Computed properties of Mn3FeB4 (Pc)

This crystal was built from MnB (I41/amd; itself a constructed crystal) by replacing 25% of the Mn by Fe in an ordered pattern.

Method
Structure relaxed by PBEsol in the program VASP. Also run on that structure: r2SCAN (VASP). Relaxed separately: the machine-learned potential MACE-MPA-0.

Computing times, on virtual CPUs of a shared Intel Xeon server
Method | k-points | One run
PBEsol (VASP) | 8×8×8 | not given
r2SCAN (VASP) | 8×8×8 | not given
MACE-MPA-0 | n/a | under 1 s on 1 CPU
PBEsol+DMFT (w2dynamics) | 8×8×4 | 14 min on 16 CPUs
One run is the wall time to compute the 16-atom cell from scratch, at fixed geometry with those k-points, plus any analysis of its bands, orbitals and charges, which differs between methods. DMFT's k-points and times are for primitive cells, which can have fewer atoms, and one run covers its bands and all the iterations of its loop.

The formation energy's elemental references include antiferromagnetic fcc Mn. The spins were started parallel, and another order may lie lower.

Structure
The crystal is monoclinic (Pc). Its primitive cell in POSCAR format:
Mn3FeB4
1.0
-2.915 2.915 0
-2.9145 -2.9145 -0.0011
1.4586 1.4586 7.5412
B Fe Mn
8 2 6
Direct
0.4991 0.3411 0.681
0.001 0.8394 0.6803
0.7502 0.6595 0.8188
0.2497 0.1596 0.8189
0.7509 0.3411 0.181
0.249 0.8394 0.1803
0.0003 0.1596 0.3189
0.4998 0.6595 0.3188
0.5003 0.1971 0.3946
0.7497 0.1971 0.8946
0.9999 0.6967 0.3931
0.7487 0.8044 0.1066
0.2519 0.3023 0.1068
0.2501 0.6967 0.8931
0.9981 0.3023 0.6068
0.5013 0.8044 0.6066

Properties
Formation energy (eV/atom): PBEsol gives −0.524, MACE-MPA-0 gives −0.523
Spin moment per atom (μB): PBEsol gives 0.82, r2SCAN gives 1.01
Volume per atom (Å³): PBEsol gives 8.01, MACE-MPA-0 gives 7.77
Bulk modulus (GPa): MACE-MPA-0 gives 238

It has no band gap in PBEsol, and the states at the Fermi level are mainly Mn d and Fe d. Dynamical mean-field theory (PBEsol+DMFT in w2dynamics; U = 6.6 eV and J = 0.82 eV on Fe d; U = 6 eV and J = 0.76 eV on Mn d) describes the paramagnet at 600 K. Such results depend on U and J. The paramagnet is a metal whose quasiparticles are damped, so its mass enhancement is rough. It has a mass enhancement of 2.8 and unscreened d moments of up to 1.3 μB.

Stability
At 0 K, MACE-MPA-0 finds no imaginary vibration in a supercell of 64 atoms. Its PBEsol energy of mixing from MnB and FeB in the I41/amd structure is −4 meV/atom.